Relaxed surfaces of NaScTi15O32 (Pmm2)

Miller indices refer to the conventional cell with roughly a = 3.0 Å, b = 30.0 Å, c = 8.1 Å. A slab's termination, or an adsorbate's site, needn't be the most stable one. Unless it was free, the lattice is the bulk crystal's, which may come from another functional.

A (001) slab (2 Na, 64 O, 2 Sc and 30 Ti atoms), relaxed in r2SCAN with the first 30 atoms held:
98
Lattice="3.0078 0 0 0 29.8637 0 0 0 29.5428" pbc="T T F"
O 1.504 7.587 11.84
O 1.504 22.277 11.84
O 1.504 3.917 12.034
O 1.504 25.947 12.034
O 1.504 0 12.535
Na 0 0 14.242
O 0 13.055 15.301
O 0 16.809 15.301
O 0 9.301 15.373
O 0 20.563 15.373
O 0 5.542 15.523
O 0 24.322 15.523
O 0 1.703 15.786
O 0 28.161 15.786
Ti 1.504 13.065 16.321
Ti 1.504 16.799 16.321
Ti 1.504 9.331 16.392
Ti 1.504 20.533 16.392
Ti 1.504 5.599 16.543
Ti 1.504 24.265 16.543
Ti 1.504 1.853 16.873
O 1.504 11.208 16.949
O 1.504 14.932 16.914
O 1.504 18.655 16.949
Ti 1.504 28.011 16.873
O 1.504 7.486 17.055
O 1.504 22.378 17.055
O 1.504 3.763 17.24
O 1.504 26.1 17.24
O 1.504 0 17.472
O 0 13.08 7.547
O 0 16.784 7.547
O 0 9.345 7.558
O 0 20.519 7.558
O 0 5.552 7.675
O 0 24.312 7.675
O 0 1.795 7.921
O 0 28.069 7.921
Ti 1.504 9.337 8.577
Ti 1.504 13.071 8.565
Ti 1.504 16.793 8.565
Ti 1.504 20.526 8.577
Ti 1.504 5.58 8.694
Ti 1.504 24.284 8.694
Ti 1.504 1.836 8.944
Ti 1.504 28.028 8.944
O 1.504 7.499 9.211
O 1.504 11.222 9.175
O 1.504 14.932 9.181
O 1.504 18.642 9.175
O 1.504 22.364 9.211
O 1.504 3.775 9.396
O 1.504 26.089 9.396
O 1.504 0 9.604
O 0 9.38 10.177
O 0 13.08 10.178
O 0 16.784 10.178
O 0 20.483 10.177
O 0 5.679 10.29
O 0 24.184 10.29
O 0 1.986 10.528
O 0 27.877 10.528
Ti 0 7.525 10.813
Ti 0 11.22 10.775
Ti 0 14.932 10.777
Ti 0 18.643 10.775
Ti 0 22.339 10.813
Ti 0 3.819 10.995
Ti 0 26.044 10.995
Sc 0 0 11.243
O 1.504 11.229 11.81
O 1.504 14.932 11.812
O 1.504 18.635 11.81
O 0 13.078 17.936
O 0 16.785 17.936
O 0 9.372 18.007
O 0 20.492 18.007
O 0 5.665 18.155
O 0 24.199 18.155
O 0 1.978 18.389
O 0 27.886 18.389
Ti 0 14.932 18.525
Ti 0 11.248 18.559
Ti 0 18.616 18.559
Ti 0 7.562 18.664
Ti 0 22.301 18.664
Ti 0 3.867 18.85
Ti 0 25.997 18.85
Sc 0 0 19.075
O 1.504 14.932 19.549
O 1.504 11.255 19.584
O 1.504 18.609 19.584
O 1.504 7.577 19.692
O 1.504 22.286 19.692
O 1.504 3.89 19.892
O 1.504 25.974 19.892
O 1.504 0 20.411
Na 0 0 21.963

A (010) slab (2 Na, 64 O, 2 Sc and 30 Ti atoms), relaxed in r2SCAN:
98
Lattice="3.0078 0 0 0 15.7023 0 0 0 44.7637" pbc="T T F"
O 1.504 15.269 7.748
O 1.504 12.813 7.935
Ti 0 14.048 8.342
O 0 2.069 8.942
O 0 10.502 9.071
Ti 1.504 0.836 9.193
Ti 1.504 11.468 9.432
O 0 15.361 9.725
O 0 12.903 9.888
O 1.504 4.109 10.417
Ti 0 3.121 10.676
O 1.504 1.581 11.017
O 1.504 11.518 11.442
Ti 0 13.14 11.789
O 1.504 14.128 11.977
O 0 2.968 12.626
Ti 1.504 1.368 12.952
O 0 9.648 13.115
Ti 1.504 10.662 13.23
O 0 0.409 13.258
O 0 12.212 13.455
O 1.504 4.886 14.222
Ti 0 3.877 14.388
O 1.504 2.324 14.646
O 1.504 11.063 15.192
Ti 0 12.699 15.331
O 1.504 13.717 15.382
O 0 3.563 16.332
Ti 1.504 1.962 16.558
O 0 0.95 16.698
O 0 9.377 17.023
Ti 1.504 10.398 17.035
O 0 11.983 17.109
O 1.504 5.41 17.989
Ti 0 4.396 18.112
O 1.504 2.793 18.318
O 1.504 10.963 18.94
Ti 0 12.597 18.965
O 1.504 13.626 18.966
O 0 4.024 20.018
Ti 1.504 2.519 20.247
O 0 1.438 20.448
Ti 1.504 10.507 20.832
O 0 12.005 20.773
O 0 9.418 20.946
Sc 0 4.865 21.974
O 1.504 3.2 22.053
O 1.504 6.108 22.104
Na 0 15.622 22.209
Na 0 7.771 22.554
O 1.504 11.051 22.71
O 1.504 13.959 22.659
Sc 0 12.717 22.789
O 0 1.567 23.817
Ti 1.504 2.655 23.932
O 0 4.154 23.991
O 0 9.289 24.316
Ti 1.504 10.37 24.517
O 0 11.875 24.746
O 1.504 3.112 25.824
Ti 0 4.745 25.798
O 1.504 5.775 25.798
O 1.504 10.644 26.446
Ti 0 12.247 26.652
O 1.504 13.261 26.774
O 0 1.526 27.74
Ti 1.504 2.546 27.729
O 0 4.132 27.655
O 0 8.801 28.066
Ti 1.504 9.813 28.205
O 0 11.414 28.432
Ti 0 4.848 29.432
O 1.504 5.865 29.382
O 1.504 3.212 29.572
O 1.504 10.175 30.118
Ti 0 11.728 30.375
O 1.504 12.738 30.541
O 0 4.361 31.309
Ti 1.504 2.811 31.534
O 0 8.26 31.505
O 0 1.797 31.649
Ti 1.504 9.219 31.811
O 0 10.819 32.138
O 1.504 6.277 32.787
Ti 0 5.289 32.975
O 1.504 3.667 33.322
O 1.504 9.433 33.747
Ti 0 10.972 34.088
O 1.504 11.961 34.347
O 0 5.052 34.876
O 0 7.51 35.039
Ti 1.504 3.617 35.331
Ti 1.504 8.687 35.57
O 0 2.651 35.693
O 0 9.92 35.821
Ti 0 6.196 36.422
O 1.504 4.962 36.829
O 1.504 7.417 37.016

A (001) slab (2 Na, 64 O, 2 Sc and 30 Ti atoms), relaxed in r2SCAN with the first 31 atoms held:
98
Lattice="3.0078 0 0 0 29.8637 0 0 0 28.8958" pbc="T T F"
O 0 1.991 11.584
O 0 27.873 11.584
Ti 0 14.932 11.738
Ti 0 11.238 11.773
Ti 0 18.625 11.773
Ti 0 7.546 11.881
Ti 0 22.318 11.881
Ti 0 3.853 12.073
Ti 0 26.011 12.073
Sc 0 0 12.346
O 1.504 11.258 12.793
O 1.504 14.932 12.758
O 1.504 18.606 12.793
O 1.504 7.587 12.9
O 1.504 22.277 12.9
O 1.504 3.917 13.093
O 1.504 25.947 13.093
O 1.504 0 13.595
Na 0 0 15.301
O 0 9.301 16.432
O 0 13.055 16.361
O 0 16.809 16.361
O 0 20.563 16.432
O 0 5.542 16.582
O 0 24.322 16.582
O 0 1.703 16.846
O 0 28.161 16.846
Ti 1.504 13.065 17.38
Ti 1.504 16.799 17.38
Ti 1.504 9.331 17.452
Ti 1.504 20.533 17.452
Na 0 0 7.615
O 0 13.053 8.506
O 0 16.811 8.506
O 0 9.296 8.576
O 0 20.568 8.576
O 0 5.528 8.723
O 0 24.336 8.723
O 0 1.718 8.971
O 0 28.146 8.971
Ti 1.504 13.067 9.529
Ti 1.504 16.797 9.529
Ti 1.504 9.338 9.6
Ti 1.504 20.525 9.6
Ti 1.504 5.612 9.752
Ti 1.504 24.251 9.752
Ti 1.504 1.87 10.103
O 1.504 11.204 10.149
O 1.504 14.932 10.114
O 1.504 18.659 10.149
Ti 1.504 27.994 10.103
O 1.504 7.479 10.252
O 1.504 22.385 10.252
O 1.504 3.756 10.438
O 1.504 26.108 10.438
O 1.504 0 10.647
O 0 13.077 11.125
O 0 16.787 11.125
O 0 9.369 11.194
O 0 20.495 11.194
O 0 5.666 11.334
O 0 24.197 11.334
Ti 1.504 5.581 17.616
Ti 1.504 24.282 17.616
Ti 1.504 1.823 17.959
O 1.504 11.216 17.997
O 1.504 14.932 17.963
O 1.504 18.647 17.997
Ti 1.504 28.041 17.959
O 1.504 7.497 18.105
O 1.504 22.367 18.105
O 1.504 3.768 18.298
O 1.504 26.096 18.298
O 1.504 0 18.525
O 0 9.387 19.044
O 0 13.083 18.975
O 0 16.78 18.975
O 0 20.477 19.044
O 0 5.686 19.193
O 0 24.178 19.193
O 0 1.995 19.44
O 0 27.869 19.44
Ti 0 11.237 19.619
Ti 0 14.932 19.584
Ti 0 18.627 19.619
Ti 0 7.542 19.724
Ti 0 22.321 19.724
Ti 0 3.842 19.932
Ti 0 26.021 19.932
Sc 0 0 20.336
O 1.504 11.266 20.636
O 1.504 14.932 20.601
O 1.504 18.598 20.636
O 1.504 7.603 20.74
O 1.504 22.261 20.74
O 1.504 3.949 20.94
O 1.504 25.914 20.94
O 1.504 0 21.448

A (012) slab (3 Na, 96 O, 3 Sc and 45 Ti atoms), relaxed in r2SCAN with the first 83 atoms held:
147
Lattice="3.0078 0 0 0 60.2413 0 0 0 29.9075" pbc="T T F"
O 1.504 25.449 11.802
O 1.504 29.398 11.789
Ti 0 14.352 11.894
O 0 50.155 11.922
Ti 1.504 1.168 11.956
O 1.504 3.11 12.071
O 0 8.773 12.089
O 1.504 21.785 12.088
O 0 46.424 12.34
Ti 0 10.694 12.41
Ti 1.504 57.736 12.439
O 1.504 18.132 12.461
Ti 1.504 53.978 12.6
O 0 5.122 12.714
O 0 42.702 12.83
O 1.504 59.651 12.791
O 1.504 14.485 12.905
Ti 1.504 50.259 12.937
Ti 0 7.047 12.998
O 1.504 55.889 13.051
O 0 1.501 13.428
O 1.504 10.846 13.419
O 0 38.99 13.39
Ti 1.504 46.547 13.353
O 1.504 52.174 13.354
Na 0 29.621 13.481
Ti 0 3.411 13.669
O 1.504 48.47 13.734
Ti 1.504 42.845 13.839
O 0 57.794 13.947
O 1.504 7.221 14.003
O 0 35.282 14.029
O 1.504 44.773 14.184
O 0 54.112 14.193
Ti 1.504 39.152 14.397
Sc 0 59.868 14.442
O 0 50.423 14.532
O 1.504 3.607 14.673
O 1.504 41.086 14.704
Ti 0 56.012 14.674
O 0 31.51 14.79
O 0 46.742 14.946
Ti 1.504 35.472 15.033
Ti 0 52.325 14.965
O 0 28.134 15.234
O 1.504 37.409 15.295
Ti 0 48.651 15.34
O 0 43.069 15.429
O 0 24.293 15.473
O 1.504 56.082 15.694
O 1.504 60.03 15.681
O 0 20.546 15.814
Ti 1.504 31.8 15.848
Ti 0 44.984 15.786
O 1.504 33.742 15.963
O 0 39.405 15.981
O 1.504 52.418 15.98
O 0 16.815 16.233
Ti 1.504 28.127 16.331
Ti 0 41.327 16.302
O 1.504 48.764 16.353
Ti 1.504 24.369 16.492
O 0 35.755 16.606
O 0 13.093 16.722
O 1.504 30.041 16.683
Ti 1.504 20.65 16.829
O 1.504 45.117 16.797
O 1.504 26.28 16.944
Ti 0 37.68 16.89
Ti 1.504 16.938 17.245
O 1.504 22.565 17.246
O 0 9.381 17.282
O 0 32.133 17.32
O 1.504 41.479 17.311
Na 0 0.012 17.373
O 1.504 18.861 17.626
Ti 0 34.043 17.562
Ti 1.504 13.236 17.732
O 0 28.185 17.839
O 0 5.673 17.921
O 1.504 37.853 17.895
O 1.504 15.164 18.076
O 0 24.502 18.085
O 0 27.093 7.471
O 0 23.259 7.681
O 0 19.509 8.029
O 0 15.777 8.458
Ti 1.504 27.201 8.491
Ti 1.504 23.389 8.692
O 0 12.063 8.949
Ti 1.504 19.645 9.039
O 1.504 29.004 9.033
O 1.504 25.238 9.17
O 0 8.354 9.503
Ti 1.504 15.918 9.466
O 1.504 21.524 9.464
O 1.504 17.823 9.848
Ti 1.504 12.208 9.956
O 0 4.662 10.136
O 0 27.123 10.098
O 1.504 14.13 10.307
O 0 23.452 10.299
Ti 1.504 8.503 10.51
Sc 0 29.081 10.473
O 0 19.776 10.641
O 1.504 10.452 10.826
Ti 0 25.364 10.762
O 0 0.995 10.934
Ti 1.504 4.805 11.143
O 0 16.098 11.063
Ti 0 21.699 11.055
O 1.504 6.781 11.419
Ti 0 18.024 11.433
O 0 57.63 11.407
O 0 12.431 11.553
O 0 53.845 11.591
Ti 1.504 9.557 18.269
Sc 0 30.212 18.324
O 0 20.815 18.437
O 1.504 11.458 18.603
Ti 0 26.371 18.557
O 1.504 34.081 18.683
O 0 17.128 18.85
Ti 1.504 5.888 18.9
Ti 0 22.702 18.851
O 0 1.485 19.151
O 1.504 7.774 19.176
Ti 0 19.039 19.228
O 0 13.443 19.329
O 1.504 30.815 19.457
O 1.504 26.474 19.58
Ti 0 15.379 19.673
O 1.504 4.049 19.824
O 0 9.767 19.878
O 1.504 22.814 19.869
Ti 1.504 2.25 20.03
Na 0 32.425 20.056
Ti 0 11.716 20.192
O 1.504 19.151 20.245
O 0 6.094 20.478
O 1.504 15.493 20.688
Ti 0 8.059 20.765
O 1.504 11.844 21.204
O 0 2.541 21.369
Ti 0 4.45 21.526
O 1.504 8.194 21.775
O 1.504 4.716 22.491

A (011) slab (2 Na, 64 O, 2 Sc and 30 Ti atoms), relaxed in r2SCAN with the first 60 atoms held:
98
Lattice="3.0078 0 0 0 30.8785 0 0 0 32.6214" pbc="T T F"
O 0 7.309 11.845
Ti 1.504 11.19 11.805
O 1.504 13.147 11.904
O 1.504 24.555 11.977
O 0 15.196 12.411
Ti 0 17.139 12.562
O 1.504 20.957 12.722
Ti 1.504 7.597 12.824
O 0 3.711 12.946
O 1.504 9.555 12.885
Na 0 28.905 13.116
O 0 11.613 13.353
Ti 0 13.558 13.467
O 1.504 17.379 13.553
Ti 1.504 4.027 13.918
O 1.504 5.982 13.934
O 0 0.066 14.177
O 0 8.048 14.363
Ti 0 9.995 14.44
O 1.504 13.817 14.453
O 0 27.651 15.043
O 1.504 2.428 15.059
Ti 1.504 0.487 15.19
O 0 4.505 15.443
O 1.504 10.272 15.421
Ti 0 6.451 15.483
O 0 23.871 15.764
Ti 1.504 27.782 16.132
O 1.504 29.726 16.24
O 1.504 6.749 16.458
O 0 1.003 16.608
Ti 0 2.928 16.607
O 0 20.197 16.575
Ti 1.504 24.075 16.766
O 1.504 26.028 16.973
O 0 16.548 17.46
O 1.504 3.249 17.578
Ti 1.504 20.427 17.568
O 0 28.03 17.621
O 1.504 22.38 17.741
Sc 0 30.15 17.851
O 0 24.408 18.329
O 0 12.918 18.415
Ti 1.504 16.798 18.449
O 1.504 18.753 18.584
Ti 0 26.354 18.566
O 0 20.792 19.131
O 1.504 30.467 19.059
Ti 0 22.733 19.32
O 0 9.306 19.438
Ti 1.504 13.186 19.398
O 1.504 15.143 19.497
O 1.504 26.551 19.57
O 0 17.192 20.005
Ti 0 19.135 20.155
O 1.504 22.953 20.316
Ti 1.504 9.593 20.417
O 0 5.708 20.539
O 1.504 11.551 20.478
Na 0 0.022 20.709
O 0 25.699 7.505
O 0 21.899 8.175
Ti 1.504 25.941 8.5
O 1.504 27.792 8.797
O 0 18.198 8.993
Ti 1.504 22.162 9.161
O 1.504 24.054 9.399
O 0 14.547 9.865
Ti 1.504 18.477 9.975
O 0 26.065 10.114
O 1.504 20.382 10.153
Sc 0 28.083 10.212
O 0 22.405 10.743
O 0 10.885 10.834
Ti 1.504 14.839 10.842
O 1.504 16.745 10.999
Ti 0 24.38 10.955
O 0 18.78 11.55
O 1.504 28.62 11.454
Ti 0 20.759 11.708
O 0 13.601 20.959
Ti 0 15.571 21.049
O 1.504 19.362 21.152
Ti 1.504 6.034 21.499
O 1.504 7.946 21.526
O 0 10.015 21.963
Ti 0 12.003 22.023
O 1.504 15.81 22.043
O 0 1.665 22.253
O 1.504 4.332 22.623
Ti 1.504 2.555 23.046
O 0 6.446 23.027
O 1.504 12.244 23.015
Ti 0 8.432 23.066
O 1.504 8.694 24.049
O 0 2.999 24.325
Ti 0 4.92 24.255
O 1.504 5.297 25.184

A (001) slab (4 Na, 128 O, 4 Sc and 60 Ti atoms), relaxed in r2SCAN with the first 82 atoms held:
196
Lattice="6.0157 0 0 0 29.8637 0 0 0 30.6023" pbc="T T F"
Ti 0 14.932 11.738
Ti 3.008 14.932 11.738
Ti 0 11.238 11.773
Ti 3.008 11.238 11.773
Ti 0 18.625 11.773
Ti 3.008 18.625 11.773
Ti 0 7.546 11.881
Ti 3.008 7.546 11.881
Ti 0 22.318 11.881
Ti 3.008 22.318 11.881
Ti 0 3.853 12.073
Ti 3.008 3.853 12.073
Ti 0 26.011 12.073
Ti 3.008 26.011 12.073
Sc 0 0 12.346
Sc 3.008 0 12.346
O 1.504 11.258 12.793
O 4.512 11.258 12.793
O 1.504 14.932 12.758
O 4.512 14.932 12.758
O 1.504 18.606 12.793
O 4.512 18.606 12.793
O 1.504 7.587 12.9
O 4.512 7.587 12.9
O 1.504 22.277 12.9
O 4.512 22.277 12.9
O 1.504 3.917 13.093
O 4.512 3.917 13.093
O 1.504 25.947 13.093
O 4.512 25.947 13.093
O 1.504 0 13.595
O 4.512 0 13.595
Na 0 0 15.301
Na 3.008 0 15.301
O 0 9.301 16.432
O 3.008 9.301 16.432
O 0 13.055 16.361
O 3.008 13.055 16.361
O 0 16.809 16.361
O 3.008 16.809 16.361
O 0 20.563 16.432
O 3.008 20.563 16.432
O 0 5.542 16.582
O 3.008 5.542 16.582
O 0 24.322 16.582
O 3.008 24.322 16.582
O 0 1.703 16.846
O 3.008 1.703 16.846
O 0 28.161 16.846
O 3.008 28.161 16.846
Ti 1.504 13.065 17.38
Ti 4.512 13.065 17.38
Ti 1.504 16.799 17.38
Ti 4.512 16.799 17.38
Ti 1.504 9.331 17.452
Ti 4.512 9.331 17.452
Ti 1.504 20.533 17.452
Ti 4.512 20.533 17.452
Ti 1.504 5.599 17.603
Ti 4.512 5.599 17.603
Ti 1.504 24.265 17.603
Ti 4.512 24.265 17.603
Ti 1.504 1.853 17.933
Ti 4.512 1.853 17.933
Ti 1.504 28.011 17.933
Ti 4.512 28.011 17.933
O 1.504 11.208 18.009
O 4.512 11.208 18.009
O 1.504 14.932 17.974
O 4.512 14.932 17.974
O 1.504 18.655 18.009
O 4.512 18.655 18.009
O 1.504 7.486 18.115
O 4.512 7.486 18.115
O 1.504 22.378 18.115
O 4.512 22.378 18.115
O 1.504 3.763 18.299
O 4.512 3.763 18.299
O 1.504 26.1 18.299
O 4.512 26.1 18.299
O 1.504 0 18.531
O 4.512 0 18.531
Na 0 0 7.555
O 0 13.055 8.511
O 3.008 13.055 8.511
O 0 16.809 8.511
O 3.008 16.809 8.511
O 0 9.3 8.583
O 3.008 9.301 8.583
O 0 20.563 8.583
O 3.008 20.563 8.583
O 0 5.539 8.731
O 3.008 5.54 8.732
O 0 24.325 8.731
O 3.008 24.324 8.732
O 0 1.718 8.971
O 3.008 1.754 8.991
O 0 28.145 8.971
O 3.008 28.109 8.991
Ti 1.504 13.064 9.533
Ti 4.512 13.064 9.533
Ti 1.504 16.799 9.533
Ti 4.512 16.799 9.533
Ti 1.504 9.329 9.605
Ti 4.512 9.329 9.605
Ti 1.504 20.534 9.605
Ti 4.512 20.534 9.605
Ti 1.504 5.595 9.758
Ti 4.512 5.595 9.758
Ti 1.504 24.269 9.758
Ti 4.512 24.269 9.758
Ti 1.516 1.849 10.068
Ti 4.5 1.849 10.068
O 1.504 14.932 10.123
O 4.512 14.932 10.123
Ti 1.516 28.015 10.068
Ti 4.5 28.015 10.068
O 1.504 11.21 10.157
O 4.512 11.21 10.157
O 1.504 18.654 10.157
O 4.512 18.654 10.157
O 1.504 7.488 10.263
O 4.511 7.488 10.263
O 1.504 22.375 10.263
O 4.511 22.375 10.263
O 1.503 3.77 10.449
O 4.513 3.77 10.449
O 1.503 26.094 10.449
O 4.513 26.094 10.449
O 1.505 0 10.666
O 4.51 0 10.666
O 0 13.08 11.134
O 3.008 13.08 11.134
O 0 16.784 11.134
O 3.008 16.784 11.134
O 0 9.377 11.203
O 3.008 9.377 11.204
O 0 20.486 11.203
O 3.008 20.486 11.204
O 0 5.68 11.347
O 3.008 5.678 11.348
O 0 24.184 11.347
O 3.008 24.186 11.348
O 0 1.994 11.578
O 3.008 1.991 11.578
O 0 27.87 11.578
O 3.008 27.873 11.578
O 0 13.08 18.983
O 3.008 13.08 18.984
O 0 16.784 18.983
O 3.008 16.784 18.984
O 0 9.376 19.053
O 3.008 9.377 19.053
O 0 20.488 19.053
O 3.008 20.487 19.053
O 0 5.676 19.197
O 3.008 5.679 19.196
O 0 24.187 19.197
O 3.008 24.185 19.196
O 0 1.992 19.449
O 3.008 2.004 19.43
O 0 27.872 19.449
O 3.008 27.86 19.43
Ti 0 11.235 19.621
Ti 3.008 11.236 19.621
Ti 0 14.932 19.586
Ti 3.008 14.932 19.586
Ti 0 18.629 19.621
Ti 3.008 18.628 19.621
Ti 0 7.537 19.727
Ti 3.008 7.541 19.728
Ti 0 22.326 19.727
Ti 3.008 22.322 19.728
Ti 0 3.838 19.923
Ti 3.008 3.849 19.919
Ti 0 26.026 19.923
Ti 3.008 26.015 19.919
Sc 3.008 0 20.178
Sc 0 0 20.329
O 1.504 11.258 20.642
O 4.512 11.258 20.642
O 1.504 14.932 20.607
O 4.512 14.932 20.607
O 1.504 18.606 20.642
O 4.512 18.606 20.642
O 1.504 7.587 20.749
O 4.512 7.587 20.749
O 1.504 22.276 20.749
O 4.512 22.276 20.749
O 1.506 3.927 20.946
O 4.51 3.927 20.946
O 1.506 25.937 20.946
O 4.51 25.937 20.946
O 1.555 0 21.456
O 4.461 0 21.456
Na 3.008 0 23.115
